Relaxed structures from a DFT study of these cases:
- pseudomorphic W on bare TiN(111), ending in Ti
- W (Im-3m)

They can include metastable forms and reference structures, such as a clean host or a free molecule. Learned potentials proposed many of the starting structures, and made any amorphous part.

Whole layers (N3OTi4W), relaxed in r2SCAN+rVV10 with the first 4 atoms held:
9
Lattice="2.5869 -1.4935 0 0 2.9871 0 0 0 30.2" pbc="T T F"
O 0 0 2
Ti 1.725 0 2.95
N 0.862 1.494 4.169
Ti 0 0 5.389
N 1.726 0.002 6.626
Ti 0.865 1.499 7.867
N 2.586 1.493 9.054
Ti 1.731 0.011 10.251
W 2.353 1.088 12.549

Whole layers (N3OTi4W), relaxed in r2SCAN+rVV10 with the first 4 atoms held:
9
Lattice="2.5869 -1.4935 0 0 2.9871 0 0 0 30.2" pbc="T T F"
O 0 0 2
Ti 1.725 0 2.95
N 0.862 1.494 4.169
Ti 0 0 5.389
N 1.725 0 6.622
Ti 0.863 1.493 7.842
N 0.004 2.981 9.07
Ti 1.709 0.028 10.24
W 0.958 1.328 12.503

Whole layers (N3OTi4W), relaxed in r2SCAN+rVV10 with the first 4 atoms held:
9
Lattice="2.5869 -1.4935 0 0 2.9871 0 0 0 30.2" pbc="T T F"
O 0 0 2
Ti 1.725 0 2.95
N 0.862 1.494 4.169
Ti 0 0 5.389
N 1.725 0 6.621
Ti 0.862 1.494 7.859
N 0 0 9.074
Ti 1.725 0 10.211
W 1.725 0 12.712

Whole layers (N3OTi4W), relaxed in r2SCAN+rVV10 with the first 4 atoms held:
9
Lattice="2.5869 -1.4935 0 0 2.9871 0 0 0 30.2" pbc="T T F"
O 0 0 2
Ti 1.725 0 2.95
N 0.862 1.494 4.169
Ti 0 0 5.389
N 1.719 0.01 6.624
Ti 0.844 1.525 7.844
N 2.58 -1.481 9.046
Ti 1.741 -0.028 10.262
W 0.549 2.036 12.478

Whole layers (N3OTi4W), relaxed in PBEsol with the first 4 atoms held:
9
Lattice="2.5869 -1.4935 0 0 2.9871 0 0 0 30.2" pbc="T T F"
O 0 0 2
Ti 1.725 0 2.95
N 0.862 1.494 4.169
Ti 0 0 5.389
N 1.72 0.008 6.61
Ti 0.848 1.518 7.819
N 2.582 -1.485 9.022
Ti 1.74 -0.027 10.208
W 0.556 2.023 12.422

Whole layers (N3OTi4W), relaxed in rev-vdW-DF2 with the first 4 atoms held:
9
Lattice="2.5869 -1.4935 0 0 2.9871 0 0 0 30.2" pbc="T T F"
O 0 0 2
Ti 1.725 0 2.95
N 0.862 1.494 4.169
Ti 0 0 5.389
N 1.72 0.009 6.628
Ti 0.848 1.519 7.847
N 2.582 -1.484 9.061
Ti 1.74 -0.026 10.265
W 0.554 2.027 12.493

Whole layers (N3OTi4W), relaxed in RPBE with the first 4 atoms held:
9
Lattice="2.5869 -1.4935 0 0 2.9871 0 0 0 30.2" pbc="T T F"
O 0 0 2
Ti 1.725 0 2.95
N 0.862 1.494 4.169
Ti 0 0 5.389
N 1.719 0.009 6.658
Ti 0.847 1.521 7.898
N 2.581 -1.483 9.129
Ti 1.739 -0.025 10.35
W 0.561 2.016 12.618

Whole layers (N3OTi4W2), relaxed in r2SCAN+rVV10 with the first 4 atoms held:
10
Lattice="2.5869 -1.4935 0 0 2.9871 0 0 0 30.2" pbc="T T F"
O 0 0 2
Ti 1.725 0 2.95
N 0.862 1.494 4.169
Ti 0 0 5.389
N 1.73 0 6.627
Ti 0.88 1.494 7.852
N 0.01 0 9.054
Ti 1.702 0.001 10.248
W 1.456 1.495 12.532
W 1.41 0.001 14.551

Whole layers (N3OTi4W2), relaxed in r2SCAN+rVV10 with the first 4 atoms held:
10
Lattice="2.5869 -1.4935 0 0 2.9871 0 0 0 30.2" pbc="T T F"
O 0 0 2
Ti 1.725 0 2.95
N 0.862 1.494 4.169
Ti 0 0 5.389
N 1.722 -0.005 6.627
Ti 0.853 1.478 7.852
N 2.581 1.485 9.054
Ti 1.735 0.019 10.248
W 0.565 0.98 12.532
W 1.881 0.273 14.551

Whole layers (N3OTi4W2), relaxed in r2SCAN+rVV10 with the first 4 atoms held:
10
Lattice="2.5869 -1.4935 0 0 2.9871 0 0 0 30.2" pbc="T T F"
O 0 0 2
Ti 1.725 0 2.95
N 0.862 1.494 4.169
Ti 0 0 5.389
N 1.724 -0.001 6.618
Ti 0.865 1.497 7.864
N 2.586 1.491 9.053
Ti 1.719 -0.009 10.234
W 2.448 1.253 12.545
W 0.5 0.866 14.611

Whole layers (N3OTi4W2), relaxed in r2SCAN+rVV10 with the first 4 atoms held:
10
Lattice="2.5869 -1.4935 0 0 2.9871 0 0 0 30.2" pbc="T T F"
O 0 0 2
Ti 1.725 0 2.95
N 0.862 1.494 4.169
Ti 0 0 5.389
N 1.725 0 6.62
Ti 0.86 1.497 7.839
N 0.002 2.983 9.064
Ti 1.727 -0.004 10.243
W 0.937 1.364 12.512
W 0.281 2.5 14.563

Whole layers (N3OTi4W2), relaxed in r2SCAN+rVV10 with the first 4 atoms held:
10
Lattice="2.5869 -1.4935 0 0 2.9871 0 0 0 30.2" pbc="T T F"
O 0 0 2
Ti 1.725 0 2.95
N 0.862 1.494 4.169
Ti 0 0 5.389
N 1.722 0.005 6.627
Ti 0.853 1.51 7.852
N 2.582 -1.484 9.054
Ti 1.736 -0.019 10.247
W 0.564 2.01 12.532
W 1.881 -0.27 14.551

Whole layers (N3OTi4W2), relaxed in PBEsol with the first 4 atoms held:
10
Lattice="2.5869 -1.4935 0 0 2.9871 0 0 0 30.2" pbc="T T F"
O 0 0 2
Ti 1.725 0 2.95
N 0.862 1.494 4.169
Ti 0 0 5.389
N 1.723 0.003 6.614
Ti 0.855 1.506 7.829
N 2.583 -1.487 9.031
Ti 1.735 -0.018 10.195
W 0.559 2.02 12.471
W 1.876 -0.261 14.48

Whole layers (N3OTi4W2), relaxed in rev-vdW-DF2 with the first 4 atoms held:
10
Lattice="2.5869 -1.4935 0 0 2.9871 0 0 0 30.2" pbc="T T F"
O 0 0 2
Ti 1.725 0 2.95
N 0.862 1.494 4.169
Ti 0 0 5.389
N 1.722 0.004 6.63
Ti 0.854 1.508 7.856
N 2.582 -1.485 9.068
Ti 1.735 -0.018 10.252
W 0.562 2.013 12.538
W 1.88 -0.269 14.571

Whole layers (N3OTi4W2), relaxed in RPBE with the first 4 atoms held:
10
Lattice="2.5869 -1.4935 0 0 2.9871 0 0 0 30.2" pbc="T T F"
O 0 0 2
Ti 1.725 0 2.95
N 0.862 1.494 4.169
Ti 0 0 5.389
N 1.721 0.006 6.66
Ti 0.852 1.512 7.905
N 2.581 -1.483 9.133
Ti 1.733 -0.015 10.338
W 0.568 2.003 12.669
W 1.884 -0.276 14.731

Whole layers (N3OTi4W3), relaxed in r2SCAN+rVV10 with the first 4 atoms held:
11
Lattice="2.5869 -1.4935 0 0 2.9871 0 0 0 30.2" pbc="T T F"
O 0 0 2
Ti 1.725 0 2.95
N 0.862 1.494 4.169
Ti 0 0 5.389
N 1.719 0.006 6.622
Ti 0.848 1.513 7.85
N 2.581 -1.485 9.046
Ti 1.731 -0.022 10.249
W 0.579 2.041 12.484
W 2.014 -0.346 14.703
W 0.694 0.405 16.747

Whole layers (N3OTi4W3), relaxed in r2SCAN+rVV10 with the first 4 atoms held:
11
Lattice="2.5869 -1.4935 0 0 2.9871 0 0 0 30.2" pbc="T T F"
O 0 0 2
Ti 1.725 0 2.95
N 0.862 1.494 4.169
Ti 0 0 5.389
N 1.719 -0.006 6.622
Ti 0.848 1.474 7.85
N 2.581 1.483 9.046
Ti 1.731 0.02 10.25
W 0.584 0.946 12.485
W 2.029 0.352 14.704
W 0.705 -0.399 16.748

Whole layers (N3OTi4W3), relaxed in r2SCAN+rVV10 with the first 4 atoms held:
11
Lattice="2.5869 -1.4935 0 0 2.9871 0 0 0 30.2" pbc="T T F"
O 0 0 2
Ti 1.725 0 2.95
N 0.862 1.494 4.169
Ti 0 0 5.389
N 1.733 0.001 6.622
Ti 0.887 1.496 7.85
N 0.011 -0.001 9.046
Ti 1.703 0.005 10.25
W 1.474 1.46 12.486
W 1.263 -0.089 14.705
W 2.575 0.68 16.748

Whole layers (N3OTi4W3), relaxed in r2SCAN+rVV10 with the first 4 atoms held:
11
Lattice="2.5869 -1.4935 0 0 2.9871 0 0 0 30.2" pbc="T T F"
O 0 0 2
Ti 1.725 0 2.95
N 0.862 1.494 4.169
Ti 0 0 5.389
N 1.72 -0.008 6.624
Ti 0.851 1.474 7.847
N 2.581 1.484 9.055
Ti 1.732 0.013 10.244
W 0.571 0.989 12.517
W 1.904 0.311 14.714
W 0.626 1.085 16.776

Whole layers (N3OTi4W3), relaxed in r2SCAN+rVV10 with the first 4 atoms held:
11
Lattice="2.5869 -1.4935 0 0 2.9871 0 0 0 30.2" pbc="T T F"
O 0 0 2
Ti 1.725 0 2.95
N 0.862 1.494 4.169
Ti 0 0 5.389
N 1.734 0 6.624
Ti 0.886 1.493 7.847
N 0.012 0 9.055
Ti 1.71 0 10.244
W 1.448 1.493 12.517
W 1.371 0 14.715
W 1.341 1.494 16.776

Whole layers (N3OTi4W3), relaxed in r2SCAN+rVV10 with the first 4 atoms held:
11
Lattice="2.5869 -1.4935 0 0 2.9871 0 0 0 30.2" pbc="T T F"
O 0 0 2
Ti 1.725 0 2.95
N 0.862 1.494 4.169
Ti 0 0 5.389
N 1.72 0.008 6.624
Ti 0.851 1.513 7.848
N 2.581 -1.484 9.055
Ti 1.732 -0.014 10.243
W 0.573 1.995 12.517
W 1.906 -0.314 14.714
W 0.628 1.899 16.776

Whole layers (N3OTi4W3), relaxed in r2SCAN+rVV10 with the first 4 atoms held:
11
Lattice="2.5869 -1.4935 0 0 2.9871 0 0 0 30.2" pbc="T T F"
O 0 0 2
Ti 1.725 0 2.95
N 0.862 1.494 4.169
Ti 0 0 5.389
N 1.733 -0.002 6.621
Ti 0.887 1.49 7.85
N 0.012 -0.001 9.046
Ti 1.704 -0.006 10.25
W 1.477 1.526 12.485
W 1.27 0.086 14.704
W 2.581 -0.682 16.748

Whole layers (N3OTi4W3), relaxed in PBEsol with the first 4 atoms held:
11
Lattice="2.5869 -1.4935 0 0 2.9871 0 0 0 30.2" pbc="T T F"
O 0 0 2
Ti 1.725 0 2.95
N 0.862 1.494 4.169
Ti 0 0 5.389
N 1.721 0.006 6.61
Ti 0.853 1.509 7.824
N 2.583 -1.486 9.032
Ti 1.732 -0.012 10.191
W 0.586 1.973 12.461
W 1.927 -0.35 14.644
W 0.653 1.856 16.697

Whole layers (N3OTi4W3), relaxed in rev-vdW-DF2 with the first 4 atoms held:
11
Lattice="2.5869 -1.4935 0 0 2.9871 0 0 0 30.2" pbc="T T F"
O 0 0 2
Ti 1.725 0 2.95
N 0.862 1.494 4.169
Ti 0 0 5.389
N 1.721 0.006 6.628
Ti 0.854 1.509 7.854
N 2.583 -1.487 9.072
Ti 1.733 -0.014 10.249
W 0.588 1.969 12.531
W 1.929 -0.355 14.735
W 0.655 1.853 16.811

Whole layers (N3OTi4W3), relaxed in RPBE with the first 4 atoms held:
11
Lattice="2.5869 -1.4935 0 0 2.9871 0 0 0 30.2" pbc="T T F"
O 0 0 2
Ti 1.725 0 2.95
N 0.862 1.494 4.169
Ti 0 0 5.389
N 1.721 0.007 6.658
Ti 0.853 1.51 7.904
N 2.582 -1.485 9.14
Ti 1.732 -0.012 10.336
W 0.598 1.951 12.664
W 1.936 -0.366 14.901
W 0.658 1.847 17.004
